Relaxed structures: R-3m BaGeF6(01-12) on P4mm BaTiO3(110)

2 cells of BaGeF6(01-12) on 3 of BaTiO3(110), with [2-1-10] along [1-11]; the film is strained by +2.3% and −4.9% in the plane and +0.9% along its normal. The learned potential PET-MAD placed the film on the substrate, for up to three pairs of terminations. DFT then relaxed up to 6 Å on each side of the interface, with the rest of the substrate held and the rest of the film rigid, and the same atoms of each slab alone.

The interface (33 Ba, 72 F, 12 Ge, 63 O and 21 Ti atoms), relaxed in r2SCAN+rVV10:
201
Lattice="4.0379 5.6231 0 -8.0758 5.6231 0 0 0 51.84" pbc="T T F"
O -6.103 7.019 6.512
O -2.065 7.019 6.512
O 1.973 7.019 6.512
Ba -4.04 5.618 7.533
Ba -0.002 5.618 7.533
Ba -4.04 11.241 7.533
O -4.111 2.929 7.695
O -0.074 2.929 7.695
O -4.111 8.552 7.695
Ti -1.979 2.592 7.776
Ti -6.017 8.215 7.776
Ti -1.979 8.215 7.776
O -6.12 4.353 9.019
O -2.082 4.353 9.019
O 1.956 4.353 9.019
O -2.053 1.456 9.183
O -6.091 7.079 9.183
O -2.053 7.079 9.183
Ba 0.016 2.79 10.532
Ti -5.972 5.542 10.489
Ti -1.935 5.542 10.489
Ti 2.103 5.542 10.489
O -4.129 5.612 10.486
O -0.091 5.612 10.486
O 3.947 5.612 10.486
Ba -4.022 8.413 10.532
Ba 0.016 8.413 10.532
O -2.063 4.217 11.914
O 1.974 4.217 11.914
O -6.101 7.029 11.914
O -2.063 7.029 11.914
O 1.974 7.029 11.914
O -2.063 9.841 11.914
Ti -1.951 2.812 13.32
O -0.085 2.812 13.32
Ba -8.063 5.623 13.32
Ba -4.025 5.623 13.32
Ba 0.013 5.623 13.32
Ti -5.989 8.435 13.32
O -4.123 8.435 13.32
Ti -1.951 8.435 13.32
O -0.085 8.435 13.32
O -2.063 4.217 14.726
O 1.974 4.217 14.726
O -6.101 7.029 14.726
O -2.063 7.029 14.726
O 1.974 7.029 14.726
O -2.063 9.841 14.726
Ba -4.025 2.812 16.132
Ba 0.013 2.812 16.132
Ti -5.989 5.623 16.132
O -4.123 5.623 16.132
Ti -1.951 5.623 16.132
O -0.085 5.623 16.132
Ti 2.087 5.623 16.132
O 3.953 5.623 16.132
Ba -4.025 8.435 16.132
O -2.063 4.217 17.538
O 1.974 4.217 17.538
O -6.101 7.029 17.538
O -2.063 7.029 17.538
O 1.974 7.029 17.538
O -2.063 9.841 17.538
Ti -1.951 2.812 18.943
O -0.085 2.812 18.943
Ba -8.063 5.623 18.943
Ba -4.025 5.623 18.943
Ba 0.013 5.623 18.943
Ti -5.989 8.435 18.943
O -4.123 8.435 18.943
Ti -1.951 8.435 18.943
O -0.085 8.435 18.943
O -2.065 4.234 20.345
O -6.105 7.04 20.317
O -2.067 7.035 20.338
O 1.973 4.222 20.38
O 1.968 7.063 20.367
O -2.066 9.829 20.357
Ba 0.017 2.828 21.713
O -4.117 5.611 21.741
Ti -1.961 5.629 21.708
Ba -4.027 8.445 21.716
Ti -5.965 5.539 21.751
O -0.121 5.639 21.784
O 3.95 5.646 21.788
Ti 2.109 5.658 21.829
Ba 0.015 8.423 21.788
O -2.08 4.244 23.146
O -2.116 7.028 23.113
O -6.064 7.056 23.085
O -6.117 4.34 23.184
O 1.968 7.006 23.208
O 1.949 4.329 23.279
Ti -5.96 8.3 24.379
O -0.042 2.856 24.478
Ti -1.906 2.993 24.526
O -0.172 8.427 24.545
O -4.105 8.569 24.479
Ba -0.026 5.672 24.633
Ti -2.043 8.205 24.577
Ba -4.094 5.523 24.74
Ba -8.01 5.676 24.66
O -2.196 6.96 25.807
O -6.062 7.255 25.841
O -2.004 4.135 25.87
F 1.932 7.003 26.023
F -2.239 9.732 26.262
F 2.882 5.023 27.181
F -0.248 1.778 27.63
F -4.395 4.916 27.595
F 0.619 5.826 27.734
Ge 2.234 6.61 27.815
F -0.978 8.021 27.878
Ba -1.914 5.396 28.071
Ge -1.792 9.562 28.054
Ba -5.867 8.058 28.167
F -3.356 8.77 28.388
F -2.482 2.508 28.483
F -6.65 5.492 28.491
F 2.502 6.084 29.51
F 0.072 3.947 29.622
F -4.052 6.644 29.649
F -5.38 3.834 29.818
F 0.828 1.779 30.634
F 2.355 3.744 30.712
F -3.022 4.61 30.658
F -1.722 6.714 30.661
Ge 0.663 3.461 31.247
Ba 0.688 7.691 31.156
Ba -3.36 10.481 31.219
Ge -3.372 6.264 31.256
F -1.014 3.146 31.821
F 0.448 5.147 31.838
F -5.04 5.928 31.848
F -3.626 7.943 31.849
F 2.744 6.256 32.671
F -1.294 9.067 32.671
F 1.245 3.011 32.888
F -2.793 5.823 32.888
F -0.513 6.968 33.742
F -4.551 9.779 33.742
F -3.119 3.359 33.769
F -7.157 6.171 33.769
Ba -0.75 4.434 34.331
Ge 3.289 5.841 34.333
Ba -4.788 7.246 34.331
Ge -0.749 8.652 34.333
F -0.981 1.903 34.923
F -5.019 4.715 34.923
F 1.619 5.509 34.895
F -2.419 8.321 34.895
F 1.296 3.047 35.778
F -2.742 5.858 35.778
F 3.836 5.425 35.994
F -0.202 8.237 35.994
F -1.961 3.758 36.849
F -5.999 6.57 36.849
F -0.528 5.773 36.876
F -4.566 8.585 36.876
Ge 1.841 2.631 37.44
Ge -2.196 5.443 37.44
Ba 1.84 6.848 37.437
Ba -2.198 9.66 37.437
F 0.172 2.3 38.001
F 1.609 4.317 38.029
F -3.866 5.111 38.001
F -2.429 7.128 38.029
F 3.886 5.46 38.885
F -0.152 8.272 38.885
F -1.65 5.028 39.101
F -5.688 7.839 39.101
F 0.591 6.13 39.904
F -3.447 8.942 39.904
F -1.933 2.436 39.998
F -5.971 5.248 39.998
Ge 0.405 7.796 40.518
Ge -3.633 10.608 40.518
Ba 0.382 3.608 40.621
Ba -3.656 6.419 40.621
F 2.741 4.762 41.065
F -1.297 7.573 41.065
F 0.27 1.027 41.173
F -3.768 3.838 41.173
F -1.532 5.123 42.179
F 0.911 7.277 42.177
F -5.57 7.934 42.179
F -3.127 10.088 42.177
F -0.875 2.875 42.998
F -4.912 5.687 42.998
F 0.716 4.755 43.191
F -3.322 7.566 43.191
Ba 2.993 5.961 43.562
Ba -1.045 8.773 43.562
Ge -1.01 4.529 43.817
Ge -5.048 7.341 43.817
F -2.719 4.145 44.236
F -6.756 6.956 44.236
F -0.988 6.227 44.421
F -5.026 9.039 44.421
F -0.429 3.872 45.319
F -4.466 6.683 45.319

The strained slab of R-3m BaGeF6(01-12) alone (12 Ba, 72 F and 12 Ge atoms), relaxed in r2SCAN+rVV10:
96
Lattice="4.0379 5.6231 0 -8.0758 5.6231 0 0 0 32" pbc="T T F"
F -2.478 1.814 6.606
F -6.514 4.626 6.606
F 2.05 5.056 7.5
F -1.986 7.867 7.501
F -0.213 1.457 7.718
F -4.25 4.271 7.719
Ge 2.102 6.749 8.109
Ge -1.936 9.561 8.109
Ba -1.899 5.316 8.348
Ba -5.938 8.128 8.348
F 0.364 6.56 8.711
F -3.674 9.371 8.709
F -2.043 2.779 8.934
F -6.082 5.591 8.934
F 0.196 4.019 9.702
F 2.592 6.141 9.749
F -3.844 6.829 9.701
F -1.447 8.952 9.75
F 0.802 1.822 10.708
F -3.236 4.634 10.708
F 2.392 3.684 10.823
F -1.646 6.496 10.824
Ba 0.695 7.681 11.27
Ba -3.343 10.493 11.269
Ge 0.683 3.488 11.363
Ge -3.355 6.3 11.363
F -1.02 3.234 11.876
F -5.057 6.045 11.876
F 0.511 5.155 11.973
F -3.527 7.966 11.973
F 2.736 6.257 12.781
F -1.302 9.068 12.781
F 1.237 3.012 12.997
F -2.801 5.824 12.997
F -3.127 3.36 13.879
F -7.165 6.172 13.879
F -0.521 6.969 13.851
F -4.559 9.78 13.851
Ba -0.758 4.435 14.44
Ge 3.281 5.842 14.443
Ba -4.796 7.247 14.44
Ge -0.757 8.653 14.443
F -0.99 1.904 15.032
F -5.028 4.716 15.032
F 1.611 5.51 15.004
F -2.427 8.322 15.004
F 1.288 3.048 15.887
F -2.75 5.859 15.887
F 3.827 5.426 16.104
F -0.211 8.238 16.104
F -1.969 3.759 16.958
F -0.537 5.774 16.985
F -6.007 6.571 16.958
F -4.575 8.586 16.985
Ge 1.833 2.632 17.549
Ge -2.205 5.444 17.549
Ba 1.832 6.849 17.547
Ba -2.206 9.661 17.547
F 0.163 2.301 18.111
F 1.6 4.318 18.139
F -3.875 5.112 18.111
F -2.438 7.13 18.139
F 3.878 5.461 18.994
F -0.16 8.273 18.994
F -1.659 5.029 19.21
F -5.697 7.84 19.21
F 0.582 6.131 20.013
F -3.456 8.943 20.013
F -1.941 2.437 20.108
F -5.979 5.249 20.108
Ge 0.397 7.797 20.627
Ge -3.641 10.609 20.627
Ba 0.374 3.609 20.73
Ba -3.664 6.42 20.73
F 2.732 4.763 21.175
F -1.306 7.574 21.175
F 0.262 1.028 21.282
F -3.776 3.839 21.282
F -1.541 5.124 22.289
F 0.902 7.278 22.286
F -5.579 7.935 22.289
F -3.136 10.089 22.286
F -0.883 2.876 23.107
F -4.921 5.688 23.107
F 0.707 4.756 23.3
F -3.331 7.567 23.3
Ba 2.984 5.962 23.671
Ba -1.054 8.773 23.671
Ge -1.018 4.53 23.927
Ge -5.056 7.342 23.927
F -2.727 4.146 24.345
F -6.765 6.957 24.345
F -0.996 6.229 24.531
F -5.034 9.04 24.531
F -0.437 3.873 25.429
F -4.475 6.684 25.429
